Relaxed structures: P3121 GeO2(10-10) on I-42d AgInSe2(101)

3 cells of GeO2(10-10) on 2 of AgInSe2(101), with [1-213] along [11-1]; the film is strained by −0.1% and −2.5% in the plane and +1.4% along its normal. The learned potential PET-MAD placed the film on the substrate, for up to three pairs of terminations. DFT then relaxed up to 6 Å on each side of the interface, with the rest of the substrate held and the rest of the film rigid, and the same atoms of each slab alone.

The interface (20 Ag, 45 Ge, 20 In, 90 O and 40 Se atoms), relaxed in r2SCAN+rVV10:
215
Lattice="-3.0641 6.639 0 -9.1924 -6.639 0 0 0 64" pbc="T T F"
Se -8.095 1.218 7.499
Se -1.967 1.218 7.499
Ag -6.25 -0.261 8.204
Ag -3.186 6.378 8.204
Ag -9.507 -4.095 8.925
Ag -6.442 2.544 8.925
Se -10.563 -1.578 9.269
Se -4.435 -1.578 9.269
In -9.094 0.571 9.767
In -2.965 0.571 9.767
Se -7.559 -4.095 10.593
Se -4.495 2.544 10.593
In -6.108 -2.016 11.23
In -3.044 4.623 11.23
Se -7.665 -0.053 11.872
Se -1.537 -0.053 11.872
Ag -9.192 -4.675 12.583
Ag -6.128 1.964 12.583
Se -10.757 -2.661 13.263
Se -4.629 -2.661 13.263
Ag -9.192 -0.648 13.942
Ag -3.064 -0.648 13.942
Se -7.66 -5.259 14.651
Se -4.596 1.38 14.651
In -6.128 -3.261 15.302
In -3.064 3.378 15.302
Se -7.628 -1.247 15.981
Se -4.564 5.392 15.981
In -9.192 -5.873 16.661
In -6.128 0.766 16.661
Se -7.66 2.764 17.311
Se -1.532 2.764 17.311
Ag -9.192 -1.846 18.02
Ag -3.064 -1.846 18.02
Se -10.757 0.167 18.699
Se -4.629 0.167 18.699
Ag -9.192 2.18 19.379
Ag -3.064 2.18 19.379
Se -7.66 -2.43 20.087
Se -4.596 4.209 20.087
In -6.128 -0.432 20.738
In -3.064 6.207 20.738
Se -7.628 1.581 21.418
Se -1.5 1.581 21.418
In -9.192 -3.045 22.097
In -6.128 3.594 22.097
Se -10.725 -1.046 22.748
Se -4.596 -1.046 22.748
Ag -9.192 0.982 23.456
Ag -3.064 0.982 23.456
Se -7.693 -3.644 24.136
Se -4.629 2.995 24.136
Ag -6.128 -1.63 24.815
Ag -3.064 5.009 24.815
Se -7.66 0.398 25.524
Se -1.532 0.398 25.524
In -9.192 -4.243 26.175
In -6.128 2.396 26.175
Se -10.692 -2.229 26.854
Se -4.564 -2.229 26.854
In -9.192 -0.216 27.534
In -3.064 -0.216 27.534
Se -7.66 -4.857 28.184
Se -4.596 1.782 28.184
Ag -3.158 4.047 28.954
Ag -5.704 -3.145 29.052
Se -7.524 -1.145 29.367
Ag -0.239 0.484 29.551
Se -2.161 -1.132 29.76
Ag -6.505 1.172 29.857
Se -1.571 2.784 30.757
In -9.161 -1.882 31.288
Se -7.438 3.16 31.271
Se -10.501 0.268 31.378
In -3.51 -1.271 32.525
In -3.186 3.086 32.731
Se -4.947 1.093 32.775
In -9.161 1.902 32.771
Se -3.918 5.672 32.874
Se -7.285 -2.396 33.118
O -4.381 -1.633 34.356
O -9.455 0.844 34.467
O -2.441 3.018 34.583
Ge -5.776 1.094 35.07
O -9.007 -4.462 35.169
O -6.893 -0.236 35.193
Ge -8.059 -2.996 35.274
Ge -3.958 5.617 35.257
O -6.911 2.411 35.4
O -4.909 4.154 35.394
Ge -3.584 -2.493 35.615
Ge -8.584 -0.004 35.674
O -1.856 0.367 35.731
Ge -1.501 2.089 35.674
O -9.056 -1.697 35.883
O -6.666 -3.298 36.304
O -4.536 0.948 36.28
O -2.576 5.496 36.308
O -3.935 -1.819 37.192
O -8.805 0.716 37.247
O -1.729 2.789 37.262
Ge -6.636 -4.47 37.618
Ge -4.594 -0.237 37.583
Ge -2.528 4.308 37.608
O -8.291 -4.885 37.983
O -6.272 -0.473 37.986
O -4.194 3.981 38.012
O -10.85 -1.565 38.911
O -3.706 0.551 38.859
O -5.77 -3.752 38.952
O -8.093 -2.173 39.286
O -0.945 0.054 39.282
O -6.052 2.259 39.276
Ge -9 -5.291 39.518
Ge -6.964 -0.872 39.526
Ge -4.919 3.557 39.525
Ge -9.689 -2.303 39.99
Ge -2.539 -0.09 39.99
Ge -7.646 2.123 39.99
O -9.944 -4.005 40.222
O -2.794 -1.792 40.222
O -7.901 0.421 40.222
O -5.638 -1.239 40.593
O -10.745 0.974 40.593
O -3.595 3.187 40.593
O -9.842 -1.581 41.568
O -2.692 0.632 41.568
O -7.799 2.845 41.568
Ge -5.609 -2.328 41.948
Ge -10.716 -0.115 41.948
Ge -3.566 2.098 41.948
O -7.278 -2.707 42.295
O -5.235 1.719 42.295
O -3.192 6.145 42.295
O -4.766 -1.573 43.275
O -9.873 0.64 43.275
O -2.724 2.853 43.275
O -9.119 -4.381 43.6
O -7.076 0.045 43.6
O -5.033 4.471 43.6
Ge -7.983 -3.083 43.842
Ge -5.94 1.343 43.842
Ge -3.897 5.769 43.842
Ge -3.56 -2.303 44.317
Ge -8.667 -0.09 44.317
Ge -1.518 2.123 44.317
O -8.922 -1.792 44.549
O -1.772 0.421 44.549
O -6.879 2.634 44.549
O -6.66 -3.452 44.92
O -4.617 0.974 44.92
O -2.574 5.4 44.92
O -3.714 -1.581 45.895
O -8.821 0.632 45.895
O -1.671 2.845 45.895
Ge -6.63 -4.541 46.275
Ge -4.587 -0.115 46.275
Ge -2.545 4.311 46.275
O -8.299 -4.92 46.622
O -6.256 -0.494 46.622
O -4.214 3.932 46.622
O -5.788 -3.786 47.601
O -10.895 -1.573 47.601
O -3.745 0.64 47.601
O -8.097 -2.168 47.927
O -0.948 0.045 47.927
O -6.055 2.258 47.927
Ge -9.004 -5.296 48.169
Ge -6.961 -0.87 48.169
Ge -4.919 3.556 48.169
Ge -9.689 -2.303 48.644
Ge -2.539 -0.09 48.644
Ge -7.646 2.123 48.644
O -9.944 -4.005 48.876
O -2.794 -1.792 48.876
O -7.901 0.421 48.876
O -5.638 -1.239 49.247
O -10.745 0.974 49.247
O -3.595 3.187 49.247
O -9.838 -1.574 50.218
O -2.688 0.639 50.218
O -7.795 2.852 50.218
Ge -5.586 -2.316 50.606
Ge -10.693 -0.103 50.606
Ge -3.543 2.11 50.606
O -7.246 -2.682 51.024
O -5.203 1.744 51.024
O -3.16 6.17 51.024
O -4.695 -1.513 51.873
O -9.802 0.7 51.873
O -2.652 2.913 51.873
O -9.064 -4.359 52.459
O -7.021 0.067 52.459
O -4.979 4.493 52.459
Ge -7.96 -3.012 52.573
Ge -5.917 1.414 52.573
Ge -3.874 5.84 52.573
Ge -3.575 -2.225 53.006
Ge -8.682 -0.012 53.006
Ge -1.532 2.201 53.006
O -8.954 -1.721 53.197
O -1.804 0.492 53.197
O -6.911 2.705 53.197
O -6.652 -3.395 53.675
O -4.609 1.031 53.675
O -2.566 5.457 53.675
O -3.811 -1.504 54.577
O -8.918 0.709 54.577
O -1.768 2.922 54.577
Ge -6.688 -4.482 55.053
Ge -4.645 -0.056 55.053
Ge -2.603 4.37 55.053
O -7.379 -4.175 56.481
O -5.336 0.251 56.481
O -3.293 4.677 56.481

The strained slab of P3121 GeO2(10-10) alone (45 Ge and 90 O atoms), relaxed in r2SCAN+rVV10:
135
Lattice="-3.0641 6.639 0 -9.1924 -6.639 0 0 0 35.84" pbc="T T F"
O -4.241 -0.604 6.71
O -7.712 0.606 7.271
O -10.852 0.389 7.42
O -4.461 5.224 7.385
O -9.27 -2.831 7.474
Ge -3.228 -1.465 7.681
O -1.366 1.199 7.728
O -6.62 3.358 7.672
Ge -0.301 -0.187 7.951
Ge -9.252 0.404 8.145
Ge -6.743 1.774 8.248
Ge -10.461 -3.855 8.34
O -2.712 3.613 8.778
Ge -8.56 -2.387 9.043
O -5.308 1.33 9.123
O -6.9 -2.743 9.289
O -8.558 1.707 9.267
O -9.096 -0.792 9.41
O -3.523 -1.078 9.46
O -3.006 6.198 9.628
O -9.597 -3.558 9.901
Ge -4.627 0.052 10.172
Ge -2.8 4.596 10.274
Ge -6.56 -4.048 10.39
O -6.199 -0.55 10.711
O -4.326 3.922 10.739
O -7.831 -5.123 10.834
O -10.934 -1.701 11.638
O -3.713 0.639 11.594
O -5.59 -3.522 11.704
O -8.095 -2.139 11.98
O -0.926 0.091 12.045
O -6.037 2.202 12.066
Ge -8.95 -5.265 12.205
Ge -6.923 -0.847 12.242
Ge -4.939 3.534 12.286
Ge -9.688 -2.299 12.721
Ge -2.539 -0.086 12.721
Ge -7.646 2.127 12.721
O -9.943 -4.001 12.953
O -2.794 -1.788 12.953
O -7.901 0.425 12.953
O -5.638 -1.236 13.324
O -10.745 0.977 13.324
O -3.595 3.19 13.324
O -9.842 -1.577 14.299
O -2.692 0.636 14.299
O -7.799 2.849 14.299
Ge -5.609 -2.324 14.679
Ge -10.716 -0.111 14.679
Ge -3.566 2.102 14.679
O -7.278 -2.703 15.026
O -5.235 1.723 15.026
O -3.192 6.149 15.026
O -4.766 -1.57 16.005
O -9.873 0.643 16.005
O -2.723 2.856 16.005
O -9.119 -4.377 16.331
O -7.076 0.049 16.331
O -5.033 4.475 16.331
Ge -7.983 -3.079 16.573
Ge -5.94 1.347 16.573
Ge -3.897 5.773 16.573
Ge -3.56 -2.299 17.048
Ge -8.667 -0.086 17.048
Ge -1.518 2.127 17.048
O -8.922 -1.788 17.28
O -1.772 0.425 17.28
O -6.879 2.638 17.28
O -6.659 -3.449 17.651
O -4.617 0.977 17.651
O -2.574 5.403 17.651
O -3.714 -1.577 18.626
O -8.82 0.636 18.626
O -1.671 2.849 18.626
Ge -6.63 -4.537 19.006
Ge -4.587 -0.111 19.006
Ge -2.545 4.315 19.006
O -8.299 -4.916 19.353
O -6.256 -0.49 19.353
O -4.213 3.936 19.353
O -5.788 -3.783 20.332
O -10.895 -1.57 20.332
O -3.745 0.643 20.332
O -8.097 -2.164 20.658
O -0.948 0.049 20.658
O -6.054 2.262 20.658
Ge -9.004 -5.292 20.9
Ge -6.961 -0.866 20.9
Ge -4.918 3.56 20.9
Ge -9.688 -2.299 21.375
Ge -2.539 -0.086 21.375
Ge -7.646 2.127 21.375
O -9.943 -4.001 21.607
O -2.794 -1.788 21.607
O -7.901 0.425 21.607
O -5.638 -1.236 21.977
O -10.745 0.977 21.977
O -3.595 3.19 21.977
O -9.838 -1.57 22.949
O -2.688 0.643 22.949
O -7.795 2.856 22.949
Ge -5.585 -2.312 23.337
Ge -10.692 -0.099 23.337
Ge -3.543 2.114 23.337
O -7.245 -2.678 23.755
O -5.203 1.748 23.755
O -3.16 6.174 23.755
O -4.695 -1.509 24.604
O -9.802 0.704 24.604
O -2.652 2.917 24.604
O -9.064 -4.356 25.19
O -7.021 0.07 25.19
O -4.978 4.496 25.19
Ge -7.959 -3.008 25.304
Ge -5.917 1.418 25.304
Ge -3.874 5.844 25.304
Ge -3.575 -2.221 25.737
Ge -8.682 -0.008 25.737
Ge -1.532 2.205 25.737
O -8.954 -1.717 25.928
O -1.804 0.496 25.928
O -6.911 2.709 25.928
O -6.651 -3.391 26.406
O -4.609 1.035 26.406
O -2.566 5.461 26.406
O -3.811 -1.5 27.308
O -8.918 0.713 27.308
O -1.768 2.926 27.308
Ge -6.688 -4.478 27.784
Ge -4.645 -0.052 27.784
Ge -2.602 4.374 27.784
O -7.378 -4.171 29.212
O -5.336 0.255 29.212
O -3.293 4.681 29.212

The interface (20 Ag, 45 Ge, 20 In, 90 O and 40 Se atoms), relaxed in r2SCAN+rVV10:
215
Lattice="-3.0641 6.639 0 -9.1924 -6.639 0 0 0 64" pbc="T T F"
Se -10.577 -1.464 7.631
Se -4.449 -1.464 7.631
Se -7.699 -3.959 8.543
Se -4.635 2.68 8.543
In -9.591 0.447 8.919
In -3.463 0.447 8.919
In -6.147 -2.094 9.443
In -3.083 4.545 9.443
Se -7.48 0.036 10.292
Se -1.351 0.036 10.292
Ag -8.964 -4.461 10.775
Ag -5.9 2.178 10.775
Se -10.789 -2.676 11.527
Se -4.661 -2.676 11.527
Ag -9.208 -0.668 12.17
Ag -3.079 -0.668 12.17
Se -7.66 -5.259 12.927
Se -4.596 1.38 12.927
In -6.128 -3.261 13.578
In -3.064 3.378 13.578
Se -7.628 -1.247 14.257
Se -4.564 5.392 14.257
In -9.192 -5.873 14.937
In -6.128 0.766 14.937
Se -7.66 2.764 15.588
Se -1.532 2.764 15.588
Ag -9.192 -1.846 16.296
Ag -3.064 -1.846 16.296
Se -10.757 0.167 16.976
Se -4.629 0.167 16.976
Ag -9.192 2.18 17.655
Ag -3.064 2.18 17.655
Se -7.66 -2.43 18.363
Se -4.596 4.209 18.363
In -6.128 -0.432 19.014
In -3.064 6.207 19.014
Se -7.628 1.581 19.694
Se -1.5 1.581 19.694
In -9.192 -3.045 20.373
In -6.128 3.594 20.373
Se -10.725 -1.046 21.024
Se -4.596 -1.046 21.024
Ag -9.192 0.982 21.732
Ag -3.064 0.982 21.732
Se -7.693 -3.644 22.412
Se -4.629 2.995 22.412
Ag -6.128 -1.63 23.091
Ag -3.064 5.009 23.091
Se -7.66 0.398 23.8
Se -1.532 0.398 23.8
In -9.192 -4.243 24.451
In -6.128 2.396 24.451
Se -10.692 -2.229 25.13
Se -4.564 -2.229 25.13
In -9.192 -0.216 25.81
In -3.064 -0.216 25.81
Se -7.66 -4.857 26.46
Se -4.596 1.782 26.46
Ag -6.128 -2.828 27.169
Ag -3.064 3.811 27.169
Se -7.693 -0.815 27.849
Se -1.565 -0.815 27.849
Ag -9.192 -5.441 28.528
Ag -6.128 1.198 28.528
Se -1.518 3.172 29.226
Se -7.932 3.028 29.406
In -3.176 -1.753 29.655
In -9.224 -1.439 29.845
Se -4.587 0.371 30.433
Se -10.607 0.603 30.663
In -3.303 2.5 31.071
Se -4.283 4.815 31.388
Se -7.756 -2.014 32.039
In -6.331 -4.314 32.205
Ag -6.336 0.206 32.371
Se -1.434 1.449 32.671
Se -6.927 2.78 32.773
Ag -3.083 -0.888 32.937
Ag -11.496 -0.418 32.904
Ag -9.779 -2.577 33.403
O -7.055 -5.08 34.043
O -4.899 -0.579 34.105
O -2.615 4.159 34.141
O -7.45 0.156 35.011
Ge -1.333 1.225 35.011
O -5.347 4.531 35.008
Ge -8.418 -1.284 35.076
Ge -6.405 3.111 35.053
O -9.418 -4.069 35.285
Ge -7.66 -4.256 35.436
Ge -5.682 0.129 35.435
Ge -3.632 4.711 35.412
O -7.27 -2.536 35.54
O -0.369 -0.166 35.478
O -5.399 1.845 35.709
O -2.689 1.394 36.084
O -4.663 -3.236 36.162
O -9.746 -1.039 36.2
O -7.399 -4.961 37.004
O -5.478 -0.57 37.028
O -3.368 4.052 37.019
Ge -2.657 2.513 37.441
Ge -4.671 -2.053 37.45
Ge -9.73 0.17 37.473
O -3.007 -1.671 37.839
O -10.176 -3.884 37.867
O -8.069 0.519 37.851
O -3.527 1.714 38.724
O -5.545 -2.77 38.783
O -10.643 -0.535 38.778
O -8.314 -2.17 39.135
O -1.165 0.042 39.14
O -6.279 2.273 39.159
Ge -9.45 -3.466 39.379
Ge -2.302 -1.256 39.368
Ge -7.397 0.965 39.384
Ge -6.719 -2.031 39.845
Ge -11.826 0.182 39.845
Ge -4.676 2.395 39.845
O -8.507 -4.754 40.078
O -6.464 -0.328 40.078
O -4.422 4.098 40.078
O -10.77 -3.094 40.448
O -3.62 -0.881 40.448
O -8.727 1.332 40.448
O -6.566 -2.752 41.423
O -11.673 -0.539 41.423
O -4.523 1.674 41.423
Ge -10.799 -2.006 41.803
Ge -3.649 0.207 41.803
Ge -8.756 2.42 41.803
O -9.13 -1.626 42.15
O -1.98 0.587 42.15
O -7.087 2.8 42.15
O -4.492 -0.547 43.13
O -9.599 1.666 43.13
O -2.449 3.879 43.13
O -9.332 -4.378 43.456
O -7.289 0.048 43.456
O -5.246 4.474 43.456
Ge -8.425 -1.25 43.698
Ge -1.275 0.963 43.698
Ge -6.382 3.176 43.698
Ge -7.74 -4.243 44.172
Ge -5.698 0.182 44.172
Ge -3.655 4.609 44.172
O -7.486 -2.541 44.405
O -5.443 1.885 44.405
O -3.4 6.311 44.405
O -4.641 -3.094 44.775
O -9.748 -0.881 44.775
O -2.599 1.332 44.775
O -7.587 -4.965 45.75
O -5.544 -0.539 45.75
O -3.502 3.887 45.75
Ge -4.671 -2.006 46.13
Ge -9.777 0.207 46.13
Ge -2.628 2.42 46.13
O -10.152 -3.839 46.477
O -3.002 -1.626 46.477
O -8.109 0.587 46.477
O -5.513 -2.76 47.457
O -10.62 -0.547 47.457
O -3.47 1.666 47.457
O -8.31 -2.165 47.783
O -1.161 0.048 47.783
O -6.268 2.261 47.783
Ge -9.446 -3.463 48.025
Ge -2.297 -1.25 48.025
Ge -7.404 0.963 48.025
Ge -6.719 -2.03 48.499
Ge -11.826 0.182 48.499
Ge -4.676 2.395 48.499
O -8.507 -4.754 48.731
O -6.464 -0.328 48.731
O -4.422 4.098 48.731
O -10.77 -3.094 49.102
O -3.62 -0.881 49.102
O -8.727 1.332 49.102
O -6.57 -2.759 50.073
O -11.677 -0.546 50.073
O -4.527 1.667 50.073
Ge -10.822 -2.017 50.462
Ge -3.672 0.196 50.462
Ge -8.779 2.409 50.462
O -9.162 -1.651 50.879
O -2.012 0.562 50.879
O -7.119 2.775 50.879
O -4.563 -0.607 51.728
O -9.67 1.606 51.728
O -2.521 3.819 51.728
O -9.386 -4.4 52.315
O -7.344 0.026 52.315
O -5.301 4.452 52.315
Ge -8.448 -1.321 52.429
Ge -1.299 0.892 52.429
Ge -6.405 3.105 52.429
Ge -7.726 -4.321 52.861
Ge -5.683 0.105 52.861
Ge -3.64 4.531 52.861
O -7.454 -2.612 53.053
O -5.411 1.814 53.053
O -3.368 6.24 53.053
O -4.649 -3.152 53.531
O -9.756 -0.939 53.531
O -2.607 1.274 53.531
O -7.49 -5.042 54.432
O -5.447 -0.616 54.432
O -3.405 3.81 54.432
Ge -4.613 -2.064 54.908
Ge -9.72 0.149 54.908
Ge -2.57 2.362 54.908
O -3.922 -2.371 56.337
O -9.029 -0.158 56.337
O -1.879 2.055 56.337

The interface (20 Ag, 45 Ge, 20 In, 90 O and 40 Se atoms), relaxed in r2SCAN+rVV10:
215
Lattice="-3.0641 6.639 0 -9.1924 -6.639 0 0 0 61.44" pbc="T T F"
Se -8.095 1.218 6.738
Se -1.967 1.218 6.738
Ag -6.25 -0.261 7.443
Ag -3.186 6.378 7.443
Ag -9.507 -4.095 8.165
Ag -6.442 2.544 8.165
Se -10.563 -1.578 8.508
Se -4.435 -1.578 8.508
In -9.094 0.571 9.006
In -2.965 0.571 9.006
Se -7.559 -4.095 9.833
Se -4.495 2.544 9.833
In -6.108 -2.016 10.469
In -3.044 4.623 10.469
Se -7.665 -0.053 11.111
Se -1.537 -0.053 11.111
Ag -9.192 -4.675 11.823
Ag -6.128 1.964 11.823
Se -10.757 -2.661 12.502
Se -4.629 -2.661 12.502
Ag -9.192 -0.648 13.182
Ag -3.064 -0.648 13.182
Se -7.66 -5.259 13.89
Se -4.596 1.38 13.89
In -6.128 -3.261 14.541
In -3.064 3.378 14.541
Se -7.628 -1.247 15.22
Se -4.564 5.392 15.22
In -9.192 -5.873 15.9
In -6.128 0.766 15.9
Se -7.66 2.764 16.551
Se -1.532 2.764 16.551
Ag -9.192 -1.846 17.259
Ag -3.064 -1.846 17.259
Se -10.757 0.167 17.939
Se -4.629 0.167 17.939
Ag -9.192 2.18 18.618
Ag -3.064 2.18 18.618
Se -7.66 -2.43 19.327
Se -4.596 4.209 19.327
In -6.128 -0.432 19.977
In -3.064 6.207 19.977
Se -7.628 1.581 20.657
Se -1.5 1.581 20.657
In -9.192 -3.045 21.337
In -6.128 3.594 21.337
Se -10.725 -1.046 21.987
Se -4.596 -1.046 21.987
Ag -9.192 0.982 22.696
Ag -3.064 0.982 22.696
Se -7.693 -3.644 23.375
Se -4.629 2.995 23.375
Ag -6.128 -1.63 24.055
Ag -3.064 5.009 24.055
Se -7.66 0.398 24.763
Se -1.532 0.398 24.763
In -9.192 -4.243 25.414
In -6.128 2.396 25.414
Se -10.692 -2.229 26.093
Se -4.564 -2.229 26.093
In -9.192 -0.216 26.773
In -3.064 -0.216 26.773
Se -7.66 -4.857 27.424
Se -4.596 1.782 27.424
Ag -3.109 3.837 28.113
Ag -6.104 -2.808 28.217
Se -1.622 -0.839 28.798
Se -7.637 -0.714 28.805
Ag -8.957 -5.691 29.555
Ag -5.851 1.142 29.716
Se -10.399 -3.429 29.847
Se -7.827 2.899 30.336
In -3.301 -1.655 30.632
In -9.164 -1.366 30.83
Se -4.265 0.452 31.729
Se -10.848 0.355 31.795
In -2.402 2.189 31.883
Se -4.173 4.282 31.971
Se -6.989 -1.63 32.381
In -6.272 -4.318 32.556
O -10.084 -4.004 33.196
O -7.969 1.46 33.811
O -1.242 0.084 34.102
Ge -4.506 4.962 34.14
Ge -7.2 -0.038 34.153
Ge -9.485 -5.052 34.415
O -7.719 -4.445 34.569
O -5.526 0.319 34.601
O -5.933 4.199 34.876
O -3.059 4.361 34.927
O -5.629 -2.658 35.53
O -7.981 -0.833 35.531
Ge -6.857 -3.83 36.027
O -10.723 -0.241 36.044
O -9.953 -4.86 36.073
O -3.721 1.987 36.068
Ge -4.018 -2.331 36.21
Ge -4.833 0.636 36.156
Ge -2.626 5.116 36.429
Ge -9.083 -0.079 36.653
O -3.893 -0.685 36.754
O -8.921 1.633 36.85
Ge -2.207 2.227 36.912
O -8.075 -3.283 37.142
O -4.115 5.645 37.166
O -6.131 0.882 37.294
O -1.909 3.878 37.402
O -6.855 3.521 37.758
O -8.931 -0.79 38.233
O -2.075 1.379 38.421
Ge -6.139 2.122 38.514
Ge -8.116 -2.302 38.57
Ge -1.048 -0.009 38.6
O -6.44 -1.968 38.92
O -11.618 0.344 38.911
O -4.5 2.582 38.921
O -8.998 -3.04 39.891
O -1.848 -0.827 39.891
O -6.955 1.386 39.891
O -6.688 -4.658 40.217
O -4.645 -0.232 40.217
O -2.602 4.194 40.217
Ge -5.781 -1.53 40.459
Ge -10.888 0.683 40.459
Ge -3.738 2.896 40.459
Ge -10.204 -2.31 40.934
Ge -3.054 -0.097 40.934
Ge -8.161 2.116 40.934
O -4.842 -2.821 41.166
O -9.949 -0.608 41.166
O -2.799 1.605 41.166
O -9.147 -5.587 41.537
O -7.104 -1.161 41.537
O -5.062 3.265 41.537
O -10.05 -3.032 42.512
O -2.901 -0.819 42.512
O -8.007 1.394 42.512
Ge -9.176 -4.498 42.892
Ge -7.134 -0.072 42.892
Ge -5.091 4.354 42.892
O -7.508 -4.119 43.239
O -5.465 0.307 43.239
O -3.422 4.733 43.239
O -7.976 -0.827 44.218
O -0.826 1.387 44.218
O -5.933 3.599 44.218
O -5.667 -2.445 44.544
O -10.773 -0.232 44.544
O -3.624 1.981 44.544
Ge -6.803 -3.743 44.786
Ge -4.76 0.683 44.786
Ge -2.717 5.109 44.786
Ge -4.075 -2.31 45.261
Ge -9.182 -0.097 45.261
Ge -2.032 2.116 45.261
O -3.82 -0.608 45.493
O -8.927 1.605 45.493
O -1.778 3.818 45.493
O -8.126 -3.374 45.864
O -6.083 1.052 45.864
O -4.04 5.478 45.864
O -9.029 -0.819 46.839
O -1.879 1.394 46.839
O -6.986 3.607 46.839
Ge -8.155 -2.285 47.218
Ge -1.005 -0.072 47.218
Ge -6.112 2.141 47.218
O -6.486 -1.906 47.566
O -11.593 0.307 47.566
O -4.444 2.52 47.566
O -8.998 -3.04 48.545
O -1.848 -0.827 48.545
O -6.955 1.386 48.545
O -6.688 -4.658 48.871
O -4.645 -0.232 48.871
O -2.602 4.194 48.871
Ge -5.781 -1.53 49.113
Ge -10.888 0.683 49.113
Ge -3.738 2.896 49.113
Ge -10.181 -2.315 49.589
Ge -3.031 -0.102 49.589
Ge -8.138 2.111 49.589
O -4.847 -2.814 49.837
O -9.954 -0.601 49.837
O -2.805 1.612 49.837
O -9.223 -5.655 50.14
O -7.18 -1.229 50.14
O -5.137 3.197 50.14
O -9.844 -3.022 51.139
O -2.694 -0.809 51.139
O -7.801 1.404 51.139
Ge -9.456 -4.67 51.564
Ge -7.414 -0.244 51.564
Ge -5.371 4.182 51.564
O -7.924 -4.95 52.436
O -5.881 -0.524 52.436
O -3.838 3.902 52.436
O -8.722 -0.637 52.627
O -1.572 1.576 52.627
O -6.679 3.789 52.627
O -6.202 -3.208 53.173
O -11.309 -0.995 53.173
O -4.16 1.218 53.173
Ge -4.992 -2.025 53.28
Ge -10.099 0.188 53.28
Ge -2.95 2.401 53.28
Ge -7.552 -3.879 54.083
Ge -5.51 0.547 54.083
Ge -3.467 4.973 54.083
O -8.848 -3.028 54.61
O -1.698 -0.815 54.61
O -6.805 1.398 54.61
O -4.847 -1.01 54.678
O -9.954 1.203 54.678
O -2.804 3.416 54.678

The strained slab of P3121 GeO2(10-10) alone (45 Ge and 90 O atoms), relaxed in r2SCAN+rVV10:
135
Lattice="-3.0641 6.639 0 -9.1924 -6.639 0 0 0 33.6" pbc="T T F"
O -7.48 -3.893 6.789
O -9.818 -2.292 6.823
O -2.668 -0.076 6.823
O -5.436 0.535 6.789
O -7.776 2.136 6.822
O -3.394 4.96 6.79
Ge -6.034 -3.816 7.748
Ge -8.899 -3.485 7.706
Ge -11.14 -1.604 7.749
Ge -3.991 0.611 7.749
Ge -6.855 0.943 7.705
Ge -4.812 5.369 7.705
O -9.977 -4.81 8.066
O -7.933 -0.383 8.063
O -5.891 4.044 8.063
O -5.617 -2.2 8.219
O -10.722 0.012 8.219
O -3.573 2.227 8.22
Ge -4.134 -2.03 9.119
Ge -9.24 0.183 9.119
Ge -2.091 2.396 9.121
O -8.205 -3.054 9.263
O -3.955 -0.304 9.275
O -6.163 1.372 9.264
O -9.061 1.909 9.275
O -1.911 4.122 9.276
O -4.12 5.797 9.264
O -9.053 -0.645 10.628
O -1.904 1.568 10.63
O -7.011 3.782 10.628
Ge -8.186 -2.176 10.749
Ge -1.036 0.038 10.75
Ge -6.144 2.251 10.75
O -6.501 -1.862 11.07
O -11.608 0.351 11.07
O -4.459 2.564 11.07
O -8.981 -3.043 12.048
O -1.832 -0.83 12.048
O -6.939 1.383 12.048
O -6.672 -4.662 12.374
O -4.629 -0.236 12.374
O -2.586 4.19 12.374
Ge -5.765 -1.534 12.616
Ge -10.872 0.679 12.616
Ge -3.722 2.892 12.616
Ge -10.187 -2.314 13.09
Ge -3.038 -0.101 13.09
Ge -8.144 2.112 13.09
O -4.825 -2.825 13.322
O -9.932 -0.612 13.322
O -2.783 1.601 13.322
O -9.131 -5.59 13.693
O -7.088 -1.164 13.693
O -5.045 3.262 13.693
O -10.034 -3.036 14.668
O -2.884 -0.823 14.668
O -7.991 1.39 14.668
Ge -9.16 -4.502 15.048
Ge -7.117 -0.076 15.048
Ge -5.075 4.35 15.048
O -7.491 -4.122 15.395
O -5.449 0.304 15.395
O -3.406 4.729 15.395
O -7.96 -0.83 16.375
O -0.81 1.383 16.375
O -5.917 3.596 16.375
O -5.65 -2.449 16.701
O -10.757 -0.236 16.701
O -3.607 1.977 16.701
Ge -6.786 -3.747 16.942
Ge -4.743 0.679 16.942
Ge -2.701 5.105 16.942
Ge -4.059 -2.314 17.417
Ge -9.166 -0.101 17.417
Ge -2.016 2.112 17.417
O -3.804 -0.612 17.649
O -8.911 1.601 17.649
O -1.761 3.814 17.649
O -8.11 -3.377 18.02
O -6.067 1.049 18.02
O -4.024 5.475 18.02
O -9.012 -0.823 18.995
O -1.863 1.39 18.995
O -6.97 3.603 18.995
Ge -8.139 -2.289 19.375
Ge -0.989 -0.076 19.375
Ge -6.096 2.137 19.375
O -6.47 -1.909 19.722
O -11.577 0.304 19.722
O -4.427 2.517 19.722
O -8.981 -3.043 20.701
O -1.832 -0.83 20.701
O -6.939 1.383 20.701
O -6.672 -4.662 21.027
O -4.629 -0.236 21.027
O -2.586 4.19 21.027
Ge -5.765 -1.534 21.269
Ge -10.872 0.679 21.269
Ge -3.722 2.892 21.269
Ge -10.164 -2.319 21.745
Ge -3.014 -0.106 21.745
Ge -8.121 2.107 21.745
O -4.831 -2.818 21.994
O -9.938 -0.605 21.994
O -2.788 1.608 21.994
O -9.207 -5.659 22.296
O -7.164 -1.233 22.296
O -5.121 3.193 22.296
O -9.828 -3.025 23.296
O -2.678 -0.812 23.296
O -7.785 1.401 23.296
Ge -9.44 -4.674 23.721
Ge -7.397 -0.248 23.721
Ge -5.355 4.178 23.721
O -7.907 -4.953 24.593
O -5.865 -0.527 24.593
O -3.822 3.899 24.593
O -8.706 -0.641 24.783
O -1.556 1.572 24.783
O -6.663 3.785 24.783
O -6.186 -3.212 25.329
O -11.293 -0.999 25.329
O -4.143 1.214 25.329
Ge -4.976 -2.029 25.436
Ge -10.083 0.184 25.436
Ge -2.933 2.397 25.436
Ge -7.536 -3.882 26.24
Ge -5.493 0.544 26.24
Ge -3.451 4.97 26.24
O -8.832 -3.031 26.766
O -4.831 -1.014 26.835
O -1.682 -0.818 26.766
O -9.938 1.199 26.835
O -6.789 1.395 26.766
O -2.788 3.412 26.835
